Relaxed structures: Pm-3m LaCd(100) on I4/mcm Ta2Si(101)

8 cells of LaCd(100) on 5 of Ta2Si(101), with [001] along [10-1]; the film is strained by +1.8% and −1.5% in the plane and −0.2% along its normal. The learned potential PET-MAD placed the film on the substrate, for up to three pairs of terminations. DFT then relaxed up to 6 Å on each side of the interface, with the rest of the substrate held and the rest of the film rigid, and the same atoms of each slab alone.

The interface (24 Cd, 24 La, 30 Si and 60 Ta atoms), relaxed in r2SCAN+rVV10:
138
Lattice="6.2922 4.8667 0 -12.5564 9.7333 0 0 0 35.84" pbc="T T F"
Si 0.521 0.438 6.98
Si -3.243 5.304 6.98
Si 1.785 5.304 6.98
Si -7.007 10.171 6.98
Si -1.979 10.171 6.98
Ta -5.816 4.57 7.06
Ta -0.788 4.57 7.06
Ta 4.24 4.57 7.06
Ta -9.581 9.437 7.06
Ta -4.553 9.437 7.06
Ta -3.135 2.671 7.619
Ta 1.893 2.671 7.619
Ta -6.899 7.538 7.619
Ta -1.871 7.538 7.619
Ta -5.635 12.405 7.619
Ta -0.689 2.1 8.762
Ta -4.453 6.966 8.762
Ta 0.575 6.966 8.762
Ta -8.217 11.833 8.762
Ta -3.189 11.833 8.762
Si -4.362 4.367 9.14
Si 0.666 4.367 9.14
Si -8.126 9.234 9.14
Si -3.098 9.234 9.14
Si -6.862 14.101 9.14
Ta -1.877 5.046 9.451
Ta 3.151 5.046 9.451
Ta -10.669 9.913 9.451
Ta -5.641 9.913 9.451
Ta -0.613 9.913 9.451
Ta -3.137 2.678 10.697
Ta 1.891 2.678 10.697
Ta -6.901 7.544 10.697
Ta -1.873 7.544 10.697
Ta -5.637 12.411 10.697
Si -0.616 3.393 11.05
Si -9.408 8.26 11.05
Si -4.38 8.26 11.05
Si 0.648 8.26 11.05
Si -8.144 13.127 11.05
Ta -0.561 0.783 11.42
Ta -4.325 5.65 11.42
Ta 0.703 5.65 11.42
Ta -8.089 10.517 11.42
Ta -3.061 10.517 11.42
Ta -1.862 5.035 12.691
Ta 3.163 5.043 12.696
Ta -10.661 9.916 12.688
Ta -5.628 9.912 12.661
Ta -0.594 9.904 12.661
Si -1.865 2.438 13.035
Si 3.154 2.45 13.021
Si -5.62 7.302 12.994
Si -0.598 7.299 13.019
Si -4.368 12.182 12.997
Ta -8.133 7.998 13.32
Ta -3.111 7.989 13.337
Ta -6.885 12.871 13.332
Ta 0.643 3.129 13.359
Ta 1.912 7.979 13.356
Ta -4.385 5.642 14.618
Ta -8.161 10.526 14.598
Ta -3.116 10.53 14.582
Ta -0.628 0.782 14.653
Ta 0.627 5.65 14.654
Si -6.909 6.33 14.9
Si -5.651 11.206 14.932
Si 1.876 1.466 14.999
Si -1.891 6.338 14.969
Si 3.131 6.334 14.995
Ta -10.612 8.572 15.295
Ta -5.572 8.576 15.272
Ta -0.532 8.596 15.318
Ta -1.811 3.724 15.367
Ta 3.227 3.703 15.361
Ta -8.172 8.023 16.414
Ta -3.131 8.031 16.513
Ta 0.595 3.07 16.634
Ta 1.867 7.983 16.619
Ta -6.908 12.819 16.571
Si -6.864 10.224 16.848
Si -1.802 10.314 16.907
Si 1.917 5.317 16.983
Si -3.106 5.393 16.997
Ta -5.568 6.216 17.037
Si -11.867 10.144 16.977
Ta -4.301 10.71 17.071
Ta 4.491 6.08 17.153
Ta -0.557 6.224 17.15
Ta -9.327 10.807 17.168
La -10.238 8.014 18.919
La 3.453 3.519 19.085
La -0.636 8.958 19.145
La -1.717 3.81 19.151
La -3.848 6.933 19.584
La -6.45 9.835 19.579
La 1.645 6.274 19.744
La 0.404 1.043 19.782
Cd -3.436 10.016 21.019
Cd -7.041 6.927 21.07
Cd -9.197 10.478 21.141
Cd -6.278 12.677 21.38
Cd -1.235 6.466 21.454
Cd -4.465 4.257 21.565
Cd 0.982 3.673 21.654
Cd 4.141 5.958 21.751
La -4.18 7.114 23.137
La -9.615 7.657 23.106
La -6.359 9.84 23.172
La -1.003 9.343 23.293
La 0.699 0.81 23.388
La 3.747 3.181 23.369
La -1.772 3.907 23.377
La 1.36 6.394 23.489
Cd 0.998 3.597 25.314
Cd -4.5 4.205 25.314
Cd 4.144 6.03 25.314
Cd -1.354 6.639 25.314
Cd -6.853 7.247 25.314
Cd -3.707 9.68 25.314
Cd -9.206 10.289 25.314
Cd -6.06 12.722 25.314
La 0.597 0.847 27.272
La 3.743 3.28 27.272
La -1.755 3.889 27.272
La 1.391 6.322 27.272
La -4.108 6.93 27.272
La -9.607 7.539 27.272
La -0.962 9.364 27.272
La -6.46 9.972 27.272
Cd 0.997 3.585 29.085
Cd -4.502 4.194 29.085
Cd 4.143 6.019 29.085
Cd -1.356 6.627 29.085
Cd -6.855 7.235 29.085
Cd -3.709 9.669 29.085
Cd -9.207 10.277 29.085
Cd -6.061 12.71 29.085

The strained slab of Pm-3m LaCd(100) alone (24 Cd and 24 La atoms), relaxed in r2SCAN+rVV10:
48
Lattice="6.2922 4.8667 0 -12.5564 9.7333 0 0 0 23.04" pbc="T T F"
La 0.645 0.917 6.807
La 3.805 3.345 6.806
La -1.701 3.954 6.816
La 1.45 6.393 6.814
La -4.071 7.023 6.795
La -9.547 7.601 6.79
La -0.911 9.438 6.777
La -6.391 10.023 6.815
Cd -4.463 4.283 8.548
Cd -1.321 6.716 8.54
Cd 1.059 3.65 8.568
Cd 4.196 6.078 8.586
Cd -6.812 7.279 8.584
Cd -3.634 9.747 8.584
Cd -9.153 10.333 8.55
Cd -5.999 12.776 8.558
La 0.658 0.914 10.531
La 3.802 3.341 10.531
La -1.703 3.967 10.521
La 1.437 6.399 10.521
La -4.051 7.002 10.533
La -9.553 7.612 10.539
La -0.904 9.426 10.543
La -6.405 10.038 10.523
Cd 1.05 3.656 12.487
Cd -4.449 4.264 12.487
Cd 4.196 6.089 12.487
Cd -1.303 6.698 12.487
Cd -6.802 7.306 12.487
Cd -3.656 9.739 12.487
Cd -9.154 10.348 12.487
Cd -6.008 12.781 12.487
La 0.649 0.906 14.444
La 3.795 3.339 14.444
La -1.704 3.948 14.444
La 1.442 6.381 14.444
La -4.057 6.989 14.444
La -9.555 7.598 14.444
La -0.91 9.423 14.444
La -6.409 10.031 14.444
Cd 1.048 3.644 16.257
Cd -4.451 4.253 16.257
Cd 4.194 6.077 16.257
Cd -1.305 6.686 16.257
Cd -6.803 7.294 16.257
Cd -3.657 9.727 16.257
Cd -9.156 10.336 16.257
Cd -6.01 12.769 16.257

The interface (24 Cd, 24 La, 30 Si and 60 Ta atoms), relaxed in r2SCAN+rVV10:
138
Lattice="6.2922 4.8667 0 -12.5564 9.7333 0 0 0 34.56" pbc="T T F"
Si 0.521 0.438 6.774
Si -3.243 5.304 6.774
Si 1.785 5.304 6.774
Si -7.007 10.171 6.774
Si -1.979 10.171 6.774
Ta -5.816 4.57 6.854
Ta -0.788 4.57 6.854
Ta 4.24 4.57 6.854
Ta -9.581 9.437 6.854
Ta -4.553 9.437 6.854
Ta -3.135 2.671 7.413
Ta 1.893 2.671 7.413
Ta -6.899 7.538 7.413
Ta -1.871 7.538 7.413
Ta -5.635 12.405 7.413
Ta -0.689 2.1 8.556
Ta -4.453 6.966 8.556
Ta 0.575 6.966 8.556
Ta -8.217 11.833 8.556
Ta -3.189 11.833 8.556
Si -4.362 4.367 8.934
Si 0.666 4.367 8.934
Si -8.126 9.234 8.934
Si -3.098 9.234 8.934
Si -6.862 14.101 8.934
Ta -1.877 5.046 9.245
Ta 3.151 5.046 9.245
Ta -10.669 9.913 9.245
Ta -5.641 9.913 9.245
Ta -0.613 9.913 9.245
Ta -3.137 2.678 10.491
Ta 1.891 2.678 10.491
Ta -6.901 7.544 10.491
Ta -1.873 7.544 10.491
Ta -5.637 12.411 10.491
Si -0.616 3.393 10.844
Si -9.408 8.26 10.844
Si -4.38 8.26 10.844
Si 0.648 8.26 10.844
Si -8.144 13.127 10.844
Ta -0.561 0.783 11.214
Ta -4.325 5.65 11.214
Ta 0.703 5.65 11.214
Ta -8.089 10.517 11.214
Ta -3.061 10.517 11.214
Ta -0.604 9.91 12.449
Ta -1.874 5.043 12.473
Ta 3.159 5.046 12.483
Ta -10.665 9.918 12.471
Ta -5.639 9.913 12.455
Si -1.858 2.446 12.823
Si -5.623 7.3 12.792
Si -0.591 7.296 12.809
Si -9.395 12.176 12.825
Si -4.371 12.178 12.795
Ta -8.138 8.007 13.112
Ta -3.11 7.978 13.13
Ta 1.928 7.993 13.135
Ta -6.883 12.86 13.139
Ta 0.654 3.137 13.15
Ta -0.629 0.781 14.42
Ta -4.387 5.657 14.448
Ta -8.162 10.508 14.43
Ta -3.116 10.513 14.364
Ta 0.66 5.662 14.452
Si -6.917 6.345 14.713
Si -5.659 11.193 14.739
Si 1.878 1.465 14.78
Si -1.881 6.339 14.766
Si 3.169 6.319 14.775
Ta -5.576 8.584 15.05
Ta 3.213 3.716 15.147
Ta -1.841 3.753 15.124
Ta -10.633 8.574 15.08
Ta -0.555 8.617 15.053
Ta 1.925 8.019 16.249
Ta -8.224 7.968 16.28
Ta -3.081 8.025 16.33
Ta 0.608 3.098 16.354
Ta -6.913 12.747 16.383
Si -11.91 10.145 16.704
Si -1.816 10.318 16.707
Si 1.924 5.35 16.815
Si -6.86 10.085 16.778
Si -3.17 5.475 16.851
Ta -0.536 6.11 16.949
Ta -5.63 6.41 16.938
Ta -4.321 10.747 16.852
Ta 4.503 6.074 16.996
Ta -9.312 10.862 16.963
Cd -0.355 8.759 18.044
Cd -1.777 3.802 18.27
Cd -10.362 8.45 18.284
Cd 3.485 3.675 18.384
Cd 0.902 1.667 18.911
Cd 1.845 7.051 18.909
Cd -4.258 8.117 18.901
Cd -5.987 11.182 19.053
La -7.203 8.398 19.65
La -2.706 10.6 19.71
La -4.485 5.123 20.072
La 0.783 4.432 20.213
La -1.395 6.954 20.299
La -6.47 13.762 20.511
La -9.042 10.856 20.607
La -1.966 1.692 20.704
Cd -4.205 8.06 21.93
Cd -5.921 10.701 21.933
Cd -9.782 8.045 22.094
Cd 1.427 7.163 22.178
Cd 0.806 1.781 22.316
Cd 3.417 3.917 22.306
Cd -0.879 10.096 22.288
Cd -1.81 4.539 22.388
La -2.145 1.914 24.202
La 1.001 4.348 24.202
La -4.498 4.956 24.202
La -1.352 7.389 24.202
La -6.851 7.998 24.202
La -3.704 10.431 24.202
La -9.203 11.04 24.202
La -6.057 13.473 24.202
Cd 0.605 1.609 26.211
Cd 3.751 4.042 26.211
Cd -1.748 4.65 26.211
Cd 1.398 7.084 26.211
Cd -4.1 7.692 26.211
Cd -9.599 8.3 26.211
Cd -0.954 10.125 26.211
Cd -6.453 10.733 26.211
La -2.144 1.908 27.958
La 1.002 4.342 27.958
La -4.497 4.95 27.958
La -1.351 7.383 27.958
La -6.85 7.992 27.958
La -3.704 10.425 27.958
La -9.202 11.033 27.958
La -6.056 13.467 27.958

The strained slab of Pm-3m LaCd(100) alone (24 Cd and 24 La atoms), relaxed in r2SCAN+rVV10:
48
Lattice="6.2922 4.8667 0 -12.5564 9.7333 0 0 0 23.04" pbc="T T F"
Cd 0.622 1.632 6.648
Cd 3.777 4.048 6.646
Cd -1.715 4.625 6.649
Cd 1.443 7.095 6.647
Cd -4.084 7.7 6.646
Cd -9.55 8.292 6.643
Cd -0.917 10.133 6.648
Cd -6.418 10.72 6.649
La -2.115 1.909 8.578
La 1.035 4.354 8.572
La -4.463 4.959 8.568
La -1.321 7.386 8.56
La -6.819 7.996 8.577
La -3.669 10.43 8.569
La -9.173 11.038 8.56
La -6.02 13.473 8.556
Cd 0.64 1.609 10.554
Cd 3.788 4.036 10.555
Cd -1.715 4.655 10.557
Cd 1.423 7.093 10.557
Cd -4.063 7.695 10.557
Cd -9.573 8.306 10.555
Cd -0.921 10.12 10.556
Cd -6.423 10.744 10.552
La -2.113 1.916 12.494
La 1.033 4.35 12.494
La -4.466 4.958 12.494
La -1.32 7.391 12.494
La -6.818 7.999 12.494
La -3.672 10.433 12.494
La -9.171 11.041 12.494
La -6.025 13.475 12.494
Cd 0.637 1.61 14.503
Cd 3.783 4.043 14.503
Cd -1.716 4.652 14.503
Cd 1.43 7.085 14.503
Cd -4.068 7.694 14.503
Cd -9.567 8.302 14.503
Cd -0.922 10.127 14.503
Cd -6.421 10.735 14.503
La -2.112 1.91 16.25
La 1.034 4.343 16.25
La -4.465 4.952 16.25
La -1.319 7.385 16.25
La -6.818 7.993 16.25
La -3.672 10.427 16.25
La -9.17 11.035 16.25
La -6.024 13.468 16.25
